Relaxed structures from a DFT study of an O vacancy in a stack of amorphous Al2O3 between TaN(001) electrodes

They can include metastable forms and reference structures, such as a clean host or a free molecule. Learned potentials proposed many of the starting structures, and made any amorphous part.

A periodic cell (Al74N65O110Ta65), relaxed in HSE06:
314
Lattice="11.2093 0 0 0 11.2093 0 0.1236 -0.2526 26.5632" pbc="T T T"
N 7.121 0.196 0.118
Ta 6.541 2.256 0.071
Ta 10.869 3.031 0.098
N 1.834 3.622 0.083
Ta 4.098 4.035 0.136
N 6.243 4.499 0.063
Ta 8.362 5.046 0.091
Ta 5.763 6.67 0.125
N 9.62 9.665 0.056
Ta 4.99 11.037 0.135
Ta 9.287 0.622 0.201
Ta 1.969 1.447 0.155
Ta 1.499 5.771 0.169
Ta 10.025 7.467 0.193
Ta 3.227 8.2 0.175
Ta 0.526 10.23 0.213
Ta 8.766 2.937 1.998
Ta 10.334 5.464 2.029
N 7.618 9.269 2.011
Ta 4.588 2.042 2.076
Ta 3.402 6.262 2.13
N 2.597 1.503 2.173
Ta 5.996 4.384 2.233
Ta 7.84 7.085 2.158
Ta 5.425 8.817 2.202
N 0.58 9.706 2.246
Ta 9.689 9.916 2.188
Ta 2.451 10.65 2.224
N 4.73 10.957 2.189
Ta 6.942 0.15 2.35
N 9.043 0.812 2.346
N 6.757 2.344 2.287
N 10.823 3.331 2.331
Ta 1.724 3.445 2.256
N 1.317 5.536 2.312
N 5.621 6.593 2.259
Ta 1.067 7.734 2.306
N 10.008 7.654 2.329
N 3.188 8.528 2.253
Ta 11.188 1.177 2.363
N 3.814 4.116 2.403
N 8.16 4.96 2.36
Ta 7.299 9.365 4.164
Ta 2.069 1.453 4.288
N 4.297 1.853 4.312
N 8.663 2.791 4.345
N 10.527 5.413 4.258
Ta 0.422 10.314 4.299
Ta 1.441 5.939 4.446
N 3.61 6.196 4.388
Ta 5.708 6.824 4.353
N 7.792 7.156 4.417
Ta 2.957 8.336 4.354
N 9.509 9.631 4.441
N 2.656 10.541 4.446
Ta 4.918 11.053 4.36
Ta 9.185 0.604 4.494
Ta 6.479 2.418 4.478
N 1.776 3.659 4.522
Ta 4.044 3.966 4.547
N 6.145 4.623 4.466
Ta 9.933 7.427 4.463
N 0.783 8.104 4.484
N 5.148 8.907 4.455
N 7.032 0.295 4.6
Ta 10.772 3.35 4.575
Ta 8.371 4.99 4.56
N 11.193 1.214 4.678
N 7.385 9.237 6.207
N 2.317 1.471 6.541
Ta 10.261 5.359 6.5
N 5.584 6.656 6.517
N 3.257 8.499 6.462
N 0.404 10.063 6.533
Ta 4.418 2.087 6.568
N 6.596 2.207 6.614
Ta 8.617 2.942 6.564
N 3.792 4.237 6.647
N 1.19 5.718 6.573
Ta 3.299 6.358 6.584
Ta 1.056 7.961 6.625
N 4.796 11.057 6.606
N 9.168 0.73 6.662
N 10.769 3.159 6.668
Ta 6.015 4.419 6.738
N 8.077 5.023 6.741
Ta 7.819 7.204 6.678
N 10.042 7.579 6.666
Ta 5.367 8.893 6.736
Ta 9.403 9.713 6.727
Ta 7.023 0.064 6.833
Ta 1.701 3.593 6.801
Ta 2.572 10.511 6.807
Ta 0.199 1.012 6.901
Ta 5.723 6.867 8.602
Ta 6.407 2.556 8.725
Ta 10.919 3.314 8.743
Ta 1.424 5.789 8.661
N 3.528 6.361 8.747
Ta 3.079 8.538 8.664
Ta 8.992 0.576 8.77
N 4.316 2.003 8.831
Ta 3.974 4.202 8.768
Ta 8.061 5.279 8.817
Ta 9.678 7.654 8.794
Ta 0.544 10.285 8.756
Ta 4.96 11.015 8.83
Ta 2.09 1.73 8.853
N 8.626 2.905 8.864
N 10.372 5.442 8.875
N 0.912 8.005 8.914
Ta 7.346 9.366 8.887
N 6.943 0.375 9.03
N 1.823 3.79 9.029
N 6.034 4.723 8.962
N 5.179 8.907 8.997
N 9.606 9.769 8.989
N 11.132 1.162 9.143
N 2.688 10.729 9.085
N 7.544 7.209 9.656
O 6.631 2.723 10.811
O 10.549 3.287 10.845
O 1.154 5.918 10.849
O 10.231 7.391 10.835
O 9.203 0.943 10.95
Al 8.554 2.994 10.856
O 3.907 4.479 10.943
O 8.546 4.893 10.882
Al 10.446 5.435 10.932
Al 0.869 7.939 10.864
O 4.63 10.965 10.936
O 1.712 1.706 11.005
O 2.961 8.557 10.951
O 7.529 9.529 10.953
O 0.85 9.927 11.015
Al 2.787 10.454 10.991
Al 11.09 1.511 11.082
Al 7.21 7.838 11.293
Al 5.291 3.581 11.653
Al 8.497 10.685 11.813
Al 2.489 5.149 11.85
O 5.687 7.983 12.178
Al 5.355 0.617 12.287
Al 3.959 7.873 12.329
O 4.397 2.174 12.383
O 2.691 0.029 12.614
O 7.172 0.48 12.579
Al 2.536 1.954 12.583
O 9.651 9.552 12.63
O 11.099 0.648 12.733
O 8.579 3.142 12.669
O 10.14 5.691 12.699
O 8.015 7.083 12.681
O 0.559 8.032 12.689
Al 0.178 10.021 12.748
O 6.141 4.587 12.799
Al 8.441 5.058 12.768
O 2.865 6.58 12.827
Al 9.896 7.552 12.841
O 2.011 3.825 12.917
Al 7.989 1.763 13.509
O 3.37 8.853 13.691
Al 6.618 7.864 13.794
Al 1.866 7.9 13.918
O 4.955 0.075 13.999
Al 3.318 10.546 14.093
O 1.737 1.775 14.279
Al 11.024 1.299 14.384
Al 6.52 4.135 14.406
O 0.994 9.699 14.409
O 9.106 0.872 14.543
O 6.632 2.362 14.463
O 8.057 4.993 14.537
Al 1.275 3.822 14.586
O 5.371 7.062 14.59
O 10.826 3.002 14.791
O 9.895 7.6 14.772
Al 5.636 1.134 15.244
O 1.547 7.187 15.489
Al 8.367 8.265 15.519
Al 11.036 6.564 15.747
O 2.818 11.043 15.708
Al 2.639 1.681 15.919
O 2.465 3.51 15.876
O 11.253 0.483 15.983
O 4.42 2.091 16.035
Al 8.593 0.151 16.063
Al 10.213 4.012 16.096
O 6.032 4.637 16.055
O 3.828 5.612 16.139
Al 1.212 10.355 16.063
Al 5.409 6.434 16.159
O 6.787 0.282 16.297
Al 7.894 5.204 16.359
Al 4.119 3.895 16.523
O 7.407 6.946 16.473
O 8.489 3.515 16.611
O 8.78 9.686 16.623
O 9.654 5.651 16.667
Al 2.463 6.346 16.82
O 9.271 1.104 17.404
O 1.802 1.481 17.512
Al 11.152 1.52 17.499
O 11.164 7.251 17.507
O 10.969 3.313 17.573
O 0.975 9.754 17.739
O 5.374 7.012 17.818
Al 8.209 2.41 17.916
O 2.888 7.673 17.913
Al 6.187 0.231 18.029
O 6.509 2.02 18.206
O 1.931 5.303 18.18
O 4.223 3.834 18.269
Al 9.703 6.495 18.328
O 4.893 10.381 18.339
Al 1.248 8.078 18.367
Al 8.713 9.638 18.442
Al 7.002 7.101 18.501
O 8.034 5.552 18.599
O 8.597 7.906 18.596
Al 0.554 4.391 18.72
O 7.489 10.803 19.07
Al 2.39 1.567 19.194
Al 4.352 7.512 19.235
O 11.183 1.075 19.274
Al 5.379 2.905 19.321
Al 0.53 10.546 19.348
O 10.123 9.808 19.4
O 4.155 1.534 19.452
O 8.808 2.901 19.521
Al 3.111 4.626 19.487
O 1.718 3.25 19.553
O 10.647 5.538 19.557
O 2.265 -0.185 19.651
Al 3.954 10.408 19.773
O 6.199 7.824 19.932
O 6.269 4.299 20.018
Al 7.981 4.448 19.993
O 4.057 5.985 20.094
O 1.114 7.741 20.072
O 3.517 8.751 20.314
Al 9.939 1.782 20.42
Al 7.41 0.088 20.908
O 4.068 3.576 20.89
O 6.375 1.763 20.956
O 9.182 0.386 21.127
O 1.636 5.132 21.133
Al 0.201 6.474 21.105
O 0.57 10.077 21.149
Al 9.848 9.648 21.194
O 4.643 -0.158 21.285
Al 4.313 1.693 21.294
O 10.84 2.987 21.338
Al 5.125 5.029 21.255
O 2.354 1.628 21.352
Al 1.444 3.286 21.379
Al 2.015 8.643 21.387
O 7.909 9.485 21.382
O 10.209 7.815 21.515
O 8.423 4.946 21.578
Al 6.775 8.021 21.643
Al 1.64 0.098 21.909
O 5.935 6.404 22.054
Al 9.665 3.959 22.392
O 1.515 7.354 22.594
O 2.617 10.019 22.64
O 6.864 0.095 22.747
O 8.526 2.605 22.749
O 10.817 5.338 22.653
O 5.423 8.72 22.741
Al 6.641 2.3 22.781
Al 5.231 10.475 22.847
O 6.132 4.127 22.893
Al 1.989 5.386 22.939
O 7.969 7.273 22.882
O 0.457 0.794 23.015
O 4.807 1.863 22.988
O 1.764 3.543 23.108
O 3.775 5.627 23.095
Al 7.386 5.583 23.059
Al 9.556 7.869 23.148
O 9.826 9.719 23.136
Al 4.747 7.196 23.456
Al 8.205 10.484 23.558
Al 1.018 2.202 24.01
Al 4.886 4.569 24.18
Al 10.879 10.912 24.179
O 8.735 4.905 24.278
O 10.666 3.045 24.424
O 4.512 10.859 24.447
O 9.184 0.475 24.491
Al 8.795 2.297 24.492
Al 10.611 5.34 24.465
O 10.502 7.255 24.514
Al 1.223 7.669 24.462
O 3.232 8.12 24.532
Al 2.842 9.97 24.491
O 2.459 1.303 24.608
Al 4.197 1.656 24.596
O 6.932 2.093 24.595
O 1.342 5.783 24.59
O 5.796 6.193 24.568
O 7.594 9.291 24.613
O 0.951 9.591 24.593
N 0.159 0.682 25.79
N 8.812 2.558 26.379
N 10.666 5.04 26.351
N 4.424 1.61 26.468
N 3.749 5.869 26.507
N 8.014 6.93 26.494
N 1.162 7.72 26.523
N 5.405 8.591 26.527
Ta 7.496 9.001 26.483
N 2.85 10.252 26.491

A periodic cell (Al74N65O111Ta65), relaxed in HSE06:
315
Lattice="11.2093 0 0 0 11.2093 0 0.1236 -0.2526 26.5632" pbc="T T T"
Ta 6.49 2.232 0.047
Ta 1.943 1.46 0.135
Ta 10.831 3.06 0.104
N 1.811 3.642 0.061
Ta 4.085 4.041 0.111
N 6.235 4.511 0.05
Ta 8.334 5.076 0.108
Ta 5.767 6.695 0.128
N 5.283 8.864 0.051
N 9.583 9.647 0.084
Ta 4.975 11.099 0.131
N 7.098 0.18 0.179
Ta 9.261 0.629 0.229
Ta 1.475 5.798 0.174
Ta 10.02 7.46 0.216
Ta 3.194 8.204 0.179
Ta 0.486 10.25 0.208
Ta 4.557 2.046 2.037
Ta 8.793 2.907 2.02
Ta 10.366 5.448 2.047
Ta 3.391 6.282 2.135
Ta 7.797 7.114 2.134
N 7.572 9.321 2.123
N 2.549 1.507 2.151
Ta 1.742 3.475 2.22
Ta 5.979 4.388 2.207
N 5.604 6.572 2.241
N 3.169 8.548 2.232
Ta 9.655 9.921 2.212
Ta 2.429 10.655 2.205
N 4.732 10.957 2.182
N 6.735 2.373 2.257
N 1.328 5.552 2.322
Ta 1.023 7.761 2.302
Ta 5.407 8.793 2.291
N 0.549 9.734 2.251
Ta 6.917 0.196 2.408
N 9.041 0.787 2.396
Ta 11.198 1.184 2.368
N 10.858 3.315 2.352
N 3.817 4.13 2.384
N 8.17 4.985 2.353
N 9.967 7.615 2.371
N 8.595 2.77 4.25
Ta 2.078 1.475 4.272
N 4.261 1.892 4.264
N 10.471 5.381 4.288
Ta 5.698 6.864 4.32
Ta 2.929 8.336 4.323
Ta 7.248 9.34 4.266
Ta 0.39 10.339 4.309
N 6.113 4.597 4.426
Ta 1.412 5.95 4.434
N 3.599 6.214 4.393
N 7.816 7.146 4.44
N 2.629 10.558 4.426
Ta 4.899 11.095 4.367
Ta 6.435 2.341 4.469
N 1.784 3.68 4.516
Ta 3.993 3.98 4.548
N 0.765 8.137 4.484
N 5.096 8.942 4.533
N 9.471 9.677 4.473
N 7.045 0.264 4.639
Ta 9.186 0.672 4.573
Ta 10.695 3.299 4.587
Ta 8.307 4.909 4.574
Ta 9.951 7.431 4.573
N 11.227 1.229 4.689
N 2.332 1.482 6.5
Ta 4.429 2.109 6.543
Ta 8.725 2.989 6.461
Ta 10.307 5.521 6.549
N 1.257 5.678 6.53
N 3.158 8.532 6.454
N 7.343 9.312 6.53
N 6.647 2.307 6.62
N 3.907 4.316 6.643
Ta 3.321 6.404 6.583
N 5.603 6.75 6.555
Ta 1.023 7.931 6.617
N 0.431 10.11 6.555
N 4.793 11.126 6.616
N 10.888 3.323 6.672
Ta 6.067 4.437 6.697
N 8.148 5.068 6.74
Ta 7.842 7.251 6.721
N 10.016 7.716 6.743
Ta 9.446 9.864 6.724
Ta 7.096 0.213 6.816
N 9.213 0.868 6.751
Ta 1.856 3.597 6.8
Ta 5.233 9.002 6.792
Ta 2.551 10.562 6.821
Ta 0.207 1.133 6.912
Ta 1.463 5.839 8.63
Ta 5.758 6.81 8.627
Ta 6.373 2.615 8.715
Ta 10.949 3.29 8.741
N 3.563 6.376 8.74
Ta 3.122 8.54 8.7
Ta 8.958 0.593 8.845
N 4.34 2.026 8.817
N 8.626 2.962 8.819
Ta 3.833 4.212 8.776
Ta 8.146 5.281 8.787
Ta 9.72 7.664 8.836
Ta 0.534 10.307 8.767
Ta 4.941 10.937 8.839
Ta 2.14 1.712 8.857
N 6.023 4.708 8.901
N 10.422 5.478 8.865
N 0.886 8.032 8.852
Ta 7.346 9.263 8.907
N 6.909 0.283 9.021
N 1.754 3.789 9.037
N 9.558 9.775 8.988
N 5.233 8.821 9.067
N 2.685 10.742 9.083
N 11.14 1.169 9.151
N 7.58 7.141 9.675
O 6.593 2.789 10.843
Al 8.545 2.984 10.804
O 10.654 3.416 10.823
O 1.243 5.941 10.825
O 10.301 7.367 10.847
Al 1.008 7.961 10.823
O 2.804 8.508 10.824
O 9.181 1.245 10.892
O 3.846 4.436 10.914
O 8.602 4.894 10.891
Al 10.587 5.393 10.88
O 1.675 1.706 10.99
O 0.79 9.958 10.964
Al 2.781 10.33 10.988
O 4.592 10.855 10.954
Al 11.028 1.565 11.071
O 7.489 9.325 11.103
Al 7.225 7.615 11.345
Al 5.178 3.522 11.679
Al 2.495 5.14 11.871
Al 5.289 0.525 12.28
O 4.329 2.066 12.338
O 5.794 7.581 12.339
Al 2.491 1.88 12.545
O 2.61 -0.069 12.609
O 7.099 0.347 12.607
O 8.587 3.139 12.638
O 0.653 8.045 12.64
Al 8.075 10.03 12.58
O 11.082 0.662 12.72
Al 8.722 4.981 12.726
O 10.363 5.641 12.687
O 8.179 6.944 12.735
O 9.738 9.433 12.727
Al 0.202 10.055 12.689
Al 10.062 7.513 12.766
O 1.985 3.787 12.895
O 5.649 4.54 12.997
O 2.859 6.462 13.011
Al 4.301 7.405 13.182
Al 8.001 1.683 13.338
O 3.388 8.782 13.804
Al 6.834 7.476 13.92
Al 1.834 7.918 13.931
O 4.883 0.041 14.004
O 7.573 9.117 14.115
Al 3.258 10.49 14.103
O 1.719 1.759 14.267
Al 10.973 1.282 14.369
O 6.669 2.28 14.398
Al 6.503 4.03 14.354
O 8.045 4.903 14.353
O 1.021 9.69 14.413
O 9.084 0.832 14.466
Al 1.268 3.716 14.531
O 5.259 7.164 14.651
O 10.058 7.63 14.731
O 10.809 2.991 14.814
Al 5.611 1.115 15.195
Al 8.654 8.461 15.41
O 1.566 7.148 15.502
O 7.501 7.085 15.706
O 2.798 11.041 15.722
Al 11.062 6.555 15.779
Al 2.608 1.65 15.903
O 2.387 3.493 15.888
Al 8.553 0.259 16.033
O 11.233 0.49 15.979
O 4.401 2.115 15.984
O 6.151 4.755 15.988
Al 10.255 4.072 16.116
Al 7.931 5.304 16.081
Al 1.19 10.359 16.068
O 3.831 5.56 16.175
Al 5.372 6.386 16.18
O 6.756 0.297 16.282
O 8.492 3.63 16.571
Al 3.999 3.833 16.562
O 8.876 9.807 16.557
O 9.567 5.763 16.658
Al 2.449 6.314 16.836
O 9.239 1.216 17.345
O 1.783 1.495 17.504
Al 11.128 1.557 17.486
O 11.184 7.25 17.524
O 10.953 3.355 17.604
O 0.977 9.738 17.733
O 5.556 7.052 17.772
Al 8.185 2.523 17.879
O 2.938 7.648 17.902
Al 6.166 0.277 18.016
O 6.494 2.073 18.175
O 1.929 5.298 18.202
O 4.204 3.828 18.283
Al 9.686 6.537 18.333
O 8.498 7.962 18.34
O 4.887 10.404 18.329
Al 1.285 8.079 18.375
Al 8.701 9.697 18.379
Al 7.003 7.12 18.749
Al 0.543 4.41 18.77
O 8.065 5.675 18.765
O 7.488 10.843 19.018
O 11.132 1.068 19.242
Al 2.375 1.569 19.188
Al 4.352 7.536 19.23
Al 5.38 2.914 19.348
Al 0.499 10.546 19.337
O 4.143 1.534 19.446
O 10.098 9.768 19.368
O 8.791 2.938 19.504
Al 3.093 4.628 19.54
O 2.24 -0.179 19.616
O 1.702 3.238 19.561
O 10.647 5.582 19.566
Al 3.933 10.43 19.757
O 6.275 4.317 20.026
O 6.107 7.894 20.002
Al 7.991 4.461 20.054
O 4.089 5.991 20.06
O 1.113 7.751 20.071
O 3.488 8.769 20.284
Al 9.905 1.798 20.406
Al 7.396 0.067 20.896
O 6.359 1.76 20.94
O 4.073 3.578 20.887
O 9.163 0.381 21.083
O 1.66 5.116 21.111
Al 0.192 6.498 21.129
O 0.533 10.099 21.134
Al 9.796 9.668 21.18
O 4.625 -0.161 21.276
Al 4.291 1.684 21.292
O 10.814 2.994 21.329
Al 5.126 5.035 21.282
O 7.881 9.454 21.273
O 2.336 1.619 21.35
Al 1.414 3.269 21.392
Al 2.001 8.663 21.388
O 10.185 7.836 21.512
O 8.438 4.948 21.63
Al 6.744 8.051 21.708
Al 1.595 0.108 21.931
O 5.949 6.41 22.049
Al 9.67 3.945 22.474
O 10.848 5.346 22.647
O 1.492 7.361 22.576
O 2.586 10.024 22.629
O 6.861 0.046 22.726
O 8.495 2.588 22.744
Al 6.625 2.318 22.773
O 5.384 8.727 22.759
Al 5.205 10.484 22.847
O 6.111 4.138 22.888
Al 1.962 5.377 22.942
O 7.952 7.309 22.909
O 0.4 0.808 23.007
O 4.802 1.852 22.976
O 1.733 3.535 23.115
O 3.759 5.638 23.068
Al 7.382 5.604 23.071
O 9.747 9.747 23.137
Al 9.54 7.9 23.153
Al 4.692 7.219 23.492
Al 8.151 10.509 23.672
Al 0.968 2.199 24.038
Al 4.869 4.588 24.186
Al 10.841 10.93 24.188
O 8.733 4.92 24.252
O 10.6 3.071 24.353
O 4.489 10.865 24.437
O 9.153 0.491 24.528
Al 8.763 2.308 24.505
Al 10.604 5.373 24.468
O 10.491 7.275 24.504
Al 1.201 7.686 24.465
O 3.216 8.133 24.52
Al 2.812 9.999 24.5
O 2.429 1.278 24.563
Al 4.162 1.663 24.578
O 6.909 2.078 24.578
O 1.336 5.805 24.588
O 5.77 6.214 24.562
O 0.917 9.608 24.576
O 7.524 9.296 24.675
N 0.134 0.729 25.772
N 10.647 5.042 26.336
N 4.353 1.626 26.441
N 8.777 2.573 26.387
N 8.015 6.918 26.447
N 3.742 5.878 26.52
N 1.139 7.745 26.515
N 2.824 10.26 26.477
Ta 7.539 8.945 26.55
